Relaxed structures from a DFT study of atomic F adsorbed on Ru(0001) precovered with 13.8 Zn per nm²

They can include metastable forms and reference structures, such as a clean host or a free molecule. Learned potentials proposed many of the starting structures, and made any amorphous part.

A slab (FRu64Zn14), relaxed in rev-vdW-DF2 with the first 32 atoms held:
79
Lattice="10.8425 0 0 -5.4212 9.3898 0 0 0 22.5" pbc="T T F"
Ru 0 1.565 6
Ru 2.711 1.565 6
Ru 5.421 1.565 6
Ru 8.132 1.565 6
Ru -1.355 3.912 6
Ru 1.355 3.912 6
Ru 4.066 3.912 6
Ru 6.777 3.912 6
Ru -2.711 6.26 6
Ru 0 6.26 6
Ru 2.711 6.26 6
Ru 5.421 6.26 6
Ru -4.066 8.607 6
Ru -1.355 8.607 6
Ru 1.355 8.607 6
Ru 4.066 8.607 6
Ru 1.355 0.783 8.138
Ru 4.066 0.783 8.138
Ru 6.777 0.783 8.138
Ru 9.487 0.783 8.138
Ru 0 3.13 8.138
Ru 2.711 3.13 8.138
Ru 5.421 3.13 8.138
Ru 8.132 3.13 8.138
Ru -1.355 5.477 8.138
Ru 1.355 5.477 8.138
Ru 4.066 5.477 8.138
Ru 6.777 5.477 8.138
Ru -2.711 7.825 8.138
Ru 0 7.825 8.138
Ru 2.711 7.825 8.138
Ru 5.421 7.825 8.138
Ru -1.348 3.908 10.242
Ru 4.073 3.902 10.248
Ru 0.003 1.565 10.26
Ru 2.719 1.559 10.27
Ru 5.431 1.562 10.269
Ru 8.137 1.561 10.267
Ru 1.362 3.912 10.255
Ru 6.78 3.909 10.255
Ru -2.706 6.258 10.254
Ru 0.007 6.258 10.27
Ru 2.715 6.256 10.268
Ru 5.43 6.256 10.264
Ru -4.062 8.6 10.267
Ru -1.348 8.603 10.268
Ru 1.36 8.602 10.257
Ru 4.077 8.606 10.255
Ru 0.002 3.137 12.347
Ru 2.707 3.12 12.342
Ru 8.141 3.142 12.33
Ru -1.364 5.462 12.333
Ru -2.707 7.815 12.349
Ru 2.743 7.836 12.327
Ru 1.354 0.784 12.351
Ru 4.066 0.779 12.359
Ru 6.79 0.769 12.373
Ru 9.492 0.75 12.364
Ru 5.429 3.131 12.351
Ru 1.367 5.487 12.373
Ru 4.089 5.493 12.358
Ru 6.767 5.485 12.356
Ru 0.017 7.822 12.379
Ru 5.389 7.806 12.355
Zn -0.012 1.537 14.514
Zn 8.164 1.606 14.505
Zn 1.361 3.922 14.534
Zn 4.098 3.922 14.507
Zn 6.763 3.962 14.517
Zn -0.061 6.22 14.507
Zn -2.778 6.273 14.52
Zn 2.984 6.288 14.511
Zn -4 8.651 14.483
Zn 1.379 8.681 14.548
Zn 2.724 1.604 14.553
Zn 5.428 1.601 14.555
Zn -1.371 3.909 14.551
Zn -1.336 8.599 14.554
F 2.429 7.601 15.866

A slab (FRu64Zn14), relaxed in rev-vdW-DF2 with the first 32 atoms held:
79
Lattice="10.8425 0 0 -5.4212 9.3898 0 0 0 22.5" pbc="T T F"
Ru 0 1.565 6
Ru 2.711 1.565 6
Ru 5.421 1.565 6
Ru 8.132 1.565 6
Ru -1.355 3.912 6
Ru 1.355 3.912 6
Ru 4.066 3.912 6
Ru 6.777 3.912 6
Ru -2.711 6.26 6
Ru 0 6.26 6
Ru 2.711 6.26 6
Ru 5.421 6.26 6
Ru -4.066 8.607 6
Ru -1.355 8.607 6
Ru 1.355 8.607 6
Ru 4.066 8.607 6
Ru 1.355 0.783 8.138
Ru 4.066 0.783 8.138
Ru 6.777 0.783 8.138
Ru 9.487 0.783 8.138
Ru 0 3.13 8.138
Ru 2.711 3.13 8.138
Ru 5.421 3.13 8.138
Ru 8.132 3.13 8.138
Ru -1.355 5.477 8.138
Ru 1.355 5.477 8.138
Ru 4.066 5.477 8.138
Ru 6.777 5.477 8.138
Ru -2.711 7.825 8.138
Ru 0 7.825 8.138
Ru 2.711 7.825 8.138
Ru 5.421 7.825 8.138
Ru -1.349 3.909 10.242
Ru 0.003 1.56 10.259
Ru 2.72 1.56 10.277
Ru 5.428 1.56 10.272
Ru 8.135 1.561 10.271
Ru 1.361 3.912 10.259
Ru 4.072 3.905 10.257
Ru 6.779 3.91 10.257
Ru -2.707 6.258 10.256
Ru 0.005 6.259 10.271
Ru 2.715 6.25 10.255
Ru 5.431 6.255 10.261
Ru -4.057 8.605 10.257
Ru -1.348 8.604 10.272
Ru 1.357 8.607 10.256
Ru 4.077 8.608 10.255
Ru -0.003 3.132 12.341
Ru 8.141 3.144 12.335
Ru -1.363 5.462 12.335
Ru 2.724 7.817 12.303
Ru 1.356 0.786 12.355
Ru 4.07 0.78 12.365
Ru 6.792 0.763 12.38
Ru 9.488 0.757 12.365
Ru 2.708 3.128 12.355
Ru 5.431 3.13 12.352
Ru 1.378 5.49 12.365
Ru 4.067 5.494 12.36
Ru 6.773 5.479 12.356
Ru -2.706 7.817 12.352
Ru 0.025 7.821 12.38
Ru 5.407 7.815 12.36
Zn -0.017 1.546 14.516
Zn 8.148 1.604 14.508
Zn 1.364 3.936 14.516
Zn 4.062 3.983 14.488
Zn 6.75 3.954 14.525
Zn -0.026 6.227 14.508
Zn -2.76 6.262 14.525
Zn 4.09 7.027 14.469
Zn -4.129 8.576 14.488
Zn 1.42 8.57 14.546
Zn 2.704 1.569 14.552
Zn 5.425 1.581 14.554
Zn -1.361 3.916 14.552
Zn -1.367 8.597 14.554
F 2.807 7.769 15.77

A slab (FRu64Zn14), relaxed in rev-vdW-DF2 with the first 32 atoms held:
79
Lattice="10.8425 0 0 -5.4212 9.3898 0 0 0 22.5" pbc="T T F"
Ru 0 1.565 6
Ru 2.711 1.565 6
Ru 5.421 1.565 6
Ru 8.132 1.565 6
Ru -1.355 3.912 6
Ru 1.355 3.912 6
Ru 4.066 3.912 6
Ru 6.777 3.912 6
Ru -2.711 6.26 6
Ru 0 6.26 6
Ru 2.711 6.26 6
Ru 5.421 6.26 6
Ru -4.066 8.607 6
Ru -1.355 8.607 6
Ru 1.355 8.607 6
Ru 4.066 8.607 6
Ru 1.355 0.783 8.138
Ru 4.066 0.783 8.138
Ru 6.777 0.783 8.138
Ru 9.487 0.783 8.138
Ru 0 3.13 8.138
Ru 2.711 3.13 8.138
Ru 5.421 3.13 8.138
Ru 8.132 3.13 8.138
Ru -1.355 5.477 8.138
Ru 1.355 5.477 8.138
Ru 4.066 5.477 8.138
Ru 6.777 5.477 8.138
Ru -2.711 7.825 8.138
Ru 0 7.825 8.138
Ru 2.711 7.825 8.138
Ru 5.421 7.825 8.138
Ru 0.009 6.257 10.242
Ru 0.002 1.566 10.265
Ru 2.721 1.561 10.259
Ru 5.43 1.563 10.27
Ru 8.14 1.56 10.264
Ru -1.351 3.908 10.265
Ru 1.36 3.906 10.254
Ru 4.073 3.906 10.265
Ru 6.783 3.909 10.266
Ru -2.707 6.255 10.251
Ru 2.717 6.257 10.265
Ru 5.431 6.257 10.258
Ru -4.062 8.604 10.275
Ru -1.349 8.606 10.256
Ru 1.36 8.606 10.263
Ru 4.077 8.605 10.257
Ru 9.492 0.755 12.337
Ru 2.709 3.124 12.342
Ru -1.344 5.494 12.33
Ru 1.346 5.469 12.329
Ru -2.697 7.812 12.342
Ru -0.01 7.811 12.334
Ru 1.347 0.781 12.363
Ru 4.066 0.774 12.355
Ru 6.792 0.779 12.373
Ru -0.001 3.119 12.386
Ru 5.424 3.133 12.358
Ru 8.145 3.112 12.37
Ru 4.093 5.492 12.359
Ru 6.767 5.491 12.356
Ru 2.75 7.839 12.361
Ru 5.393 7.807 12.355
Zn -1.373 4.009 14.511
Zn 1.384 3.954 14.539
Zn 4.088 3.975 14.515
Zn 6.753 3.983 14.518
Zn -2.753 6.277 14.521
Zn 0.028 6.266 14.543
Zn 2.797 6.306 14.475
Zn -3.94 8.628 14.477
Zn 1.378 8.565 14.498
Zn 0.098 1.531 14.551
Zn 8.058 1.547 14.551
Zn 2.766 1.613 14.555
Zn 5.409 1.584 14.554
Zn -1.298 8.601 14.556
F 9.501 1.22 15.882

A slab (FRu64Zn14), relaxed in rev-vdW-DF2 with the first 32 atoms held:
79
Lattice="10.8425 0 0 -5.4212 9.3898 0 0 0 22.5" pbc="T T F"
Ru 0 1.565 6
Ru 2.711 1.565 6
Ru 5.421 1.565 6
Ru 8.132 1.565 6
Ru -1.355 3.912 6
Ru 1.355 3.912 6
Ru 4.066 3.912 6
Ru 6.777 3.912 6
Ru -2.711 6.26 6
Ru 0 6.26 6
Ru 2.711 6.26 6
Ru 5.421 6.26 6
Ru -4.066 8.607 6
Ru -1.355 8.607 6
Ru 1.355 8.607 6
Ru 4.066 8.607 6
Ru 1.355 0.783 8.138
Ru 4.066 0.783 8.138
Ru 6.777 0.783 8.138
Ru 9.487 0.783 8.138
Ru 0 3.13 8.138
Ru 2.711 3.13 8.138
Ru 5.421 3.13 8.138
Ru 8.132 3.13 8.138
Ru -1.355 5.477 8.138
Ru 1.355 5.477 8.138
Ru 4.066 5.477 8.138
Ru 6.777 5.477 8.138
Ru -2.711 7.825 8.138
Ru 0 7.825 8.138
Ru 2.711 7.825 8.138
Ru 5.421 7.825 8.138
Ru 2.719 1.558 10.249
Ru 0.006 6.258 10.25
Ru 0.007 1.56 10.269
Ru 5.431 1.561 10.277
Ru 8.137 1.561 10.255
Ru -1.348 3.909 10.254
Ru 1.358 3.907 10.251
Ru 4.073 3.911 10.26
Ru 6.785 3.914 10.265
Ru -2.703 6.256 10.271
Ru 2.717 6.258 10.267
Ru 5.432 6.255 10.255
Ru -4.062 8.606 10.277
Ru -1.351 8.601 10.261
Ru 1.361 8.603 10.256
Ru 4.071 8.607 10.257
Ru 4.076 0.776 12.348
Ru 2.712 3.135 12.33
Ru 8.14 3.135 12.333
Ru -1.336 5.468 12.348
Ru 1.349 5.465 12.335
Ru 0 7.816 12.343
Ru 5.392 7.812 12.336
Ru 1.351 0.777 12.378
Ru 6.782 0.777 12.355
Ru 9.494 0.755 12.361
Ru 0.005 3.126 12.368
Ru 5.426 3.133 12.362
Ru 4.095 5.496 12.357
Ru 6.761 5.489 12.368
Ru -2.714 7.819 12.377
Ru 2.743 7.836 12.356
Zn -0.06 1.529 14.55
Zn 2.801 1.644 14.493
Zn 8.112 1.573 14.496
Zn 1.388 3.929 14.542
Zn 4.101 3.993 14.516
Zn 6.774 3.958 14.526
Zn -2.686 6.223 14.527
Zn 0.04 6.257 14.545
Zn 2.796 6.308 14.477
Zn -4.005 8.519 14.518
Zn -1.287 8.607 14.546
Zn 1.424 8.602 14.512
Zn 5.447 1.574 14.557
Zn -1.364 3.908 14.56
F 0.399 0.077 15.897

A slab (FRu64Zn14), relaxed in rev-vdW-DF2 with the first 32 atoms held:
79
Lattice="10.8425 0 0 -5.4212 9.3898 0 0 0 22.5" pbc="T T F"
Ru 0 1.565 6
Ru 2.711 1.565 6
Ru 5.421 1.565 6
Ru 8.132 1.565 6
Ru -1.355 3.912 6
Ru 1.355 3.912 6
Ru 4.066 3.912 6
Ru 6.777 3.912 6
Ru -2.711 6.26 6
Ru 0 6.26 6
Ru 2.711 6.26 6
Ru 5.421 6.26 6
Ru -4.066 8.607 6
Ru -1.355 8.607 6
Ru 1.355 8.607 6
Ru 4.066 8.607 6
Ru 1.355 0.783 8.138
Ru 4.066 0.783 8.138
Ru 6.777 0.783 8.138
Ru 9.487 0.783 8.138
Ru 0 3.13 8.138
Ru 2.711 3.13 8.138
Ru 5.421 3.13 8.138
Ru 8.132 3.13 8.138
Ru -1.355 5.477 8.138
Ru 1.355 5.477 8.138
Ru 4.066 5.477 8.138
Ru 6.777 5.477 8.138
Ru -2.711 7.825 8.138
Ru 0 7.825 8.138
Ru 2.711 7.825 8.138
Ru 5.421 7.825 8.138
Ru -1.349 3.909 10.249
Ru 0.008 6.258 10.249
Ru 0.006 1.566 10.272
Ru 2.715 1.563 10.27
Ru 5.431 1.561 10.269
Ru 8.138 1.559 10.259
Ru 1.361 3.903 10.26
Ru 4.074 3.909 10.257
Ru 6.782 3.908 10.264
Ru -2.701 6.255 10.26
Ru 2.714 6.258 10.264
Ru 5.429 6.26 10.263
Ru -4.063 8.601 10.27
Ru -1.348 8.605 10.258
Ru 1.361 8.605 10.259
Ru 4.074 8.606 10.26
Ru 5.434 3.131 12.35
Ru 8.134 3.13 12.329
Ru -1.343 5.48 12.34
Ru 1.345 5.475 12.331
Ru 4.092 5.501 12.346
Ru -2.69 7.81 12.337
Ru -0.003 7.816 12.347
Ru 5.39 7.798 12.349
Ru 1.357 0.785 12.377
Ru 4.072 0.772 12.353
Ru 6.783 0.78 12.362
Ru 9.482 0.758 12.359
Ru 0.008 3.134 12.382
Ru 2.705 3.124 12.372
Ru 6.764 5.488 12.361
Ru 2.74 7.833 12.358
Zn -3.991 8.567 14.449
Zn -0.084 1.448 14.522
Zn 2.815 1.567 14.547
Zn 8.137 1.565 14.523
Zn -1.415 3.943 14.52
Zn 6.774 3.949 14.525
Zn 1.382 4.007 14.544
Zn 4.136 4.001 14.489
Zn -2.733 6.263 14.526
Zn 2.816 6.327 14.482
Zn 1.425 8.599 14.514
Zn 5.462 1.583 14.562
Zn 0.015 6.272 14.555
Zn -1.297 8.589 14.563
F 1.314 2.311 15.883

A slab (Ru64Zn14), relaxed in rev-vdW-DF2 with the first 32 atoms held:
78
Lattice="10.8425 0 0 -5.4212 9.3898 0 0 0 22.5" pbc="T T F"
Ru 0 1.565 6
Ru 2.711 1.565 6
Ru 5.421 1.565 6
Ru 8.132 1.565 6
Ru -1.355 3.912 6
Ru 1.355 3.912 6
Ru 4.066 3.912 6
Ru 6.777 3.912 6
Ru -2.711 6.26 6
Ru 0 6.26 6
Ru 2.711 6.26 6
Ru 5.421 6.26 6
Ru -4.066 8.607 6
Ru -1.355 8.607 6
Ru 1.355 8.607 6
Ru 4.066 8.607 6
Ru 1.355 0.783 8.138
Ru 4.066 0.783 8.138
Ru 6.777 0.783 8.138
Ru 9.487 0.783 8.138
Ru 0 3.13 8.138
Ru 2.711 3.13 8.138
Ru 5.421 3.13 8.138
Ru 8.132 3.13 8.138
Ru -1.355 5.477 8.138
Ru 1.355 5.477 8.138
Ru 4.066 5.477 8.138
Ru 6.777 5.477 8.138
Ru -2.711 7.825 8.138
Ru 0 7.825 8.138
Ru 2.711 7.825 8.138
Ru 5.421 7.825 8.138
Ru -1.351 3.91 10.247
Ru 0.005 1.561 10.261
Ru 2.719 1.56 10.27
Ru 5.428 1.56 10.27
Ru 8.139 1.561 10.263
Ru 1.361 3.911 10.261
Ru 4.072 3.908 10.259
Ru 6.782 3.909 10.261
Ru -2.705 6.256 10.261
Ru 0.007 6.256 10.263
Ru 2.713 6.254 10.257
Ru 5.431 6.254 10.257
Ru -4.059 8.604 10.26
Ru -1.348 8.604 10.27
Ru 1.362 8.604 10.261
Ru 4.072 8.608 10.257
Ru -0.003 3.132 12.345
Ru 8.141 3.134 12.346
Ru -1.354 5.468 12.346
Ru 4.07 5.483 12.347
Ru 2.727 7.816 12.347
Ru 5.419 7.819 12.347
Ru 1.355 0.781 12.357
Ru 4.072 0.779 12.367
Ru 6.785 0.78 12.358
Ru 9.491 0.767 12.358
Ru 2.712 3.131 12.357
Ru 5.429 3.13 12.358
Ru 1.371 5.482 12.358
Ru 6.771 5.48 12.359
Ru -2.707 7.818 12.358
Ru 0.007 7.819 12.358
Zn 4.086 7.029 14.447
Zn -0.02 1.54 14.52
Zn 8.148 1.538 14.522
Zn 1.367 3.942 14.52
Zn 6.756 3.945 14.526
Zn 4.06 4.007 14.499
Zn -2.749 6.261 14.526
Zn 0.032 6.259 14.522
Zn -4.15 8.565 14.499
Zn 1.438 8.56 14.496
Zn 2.701 1.571 14.55
Zn 5.428 1.573 14.554
Zn -1.357 3.914 14.553
Zn -1.358 8.598 14.554
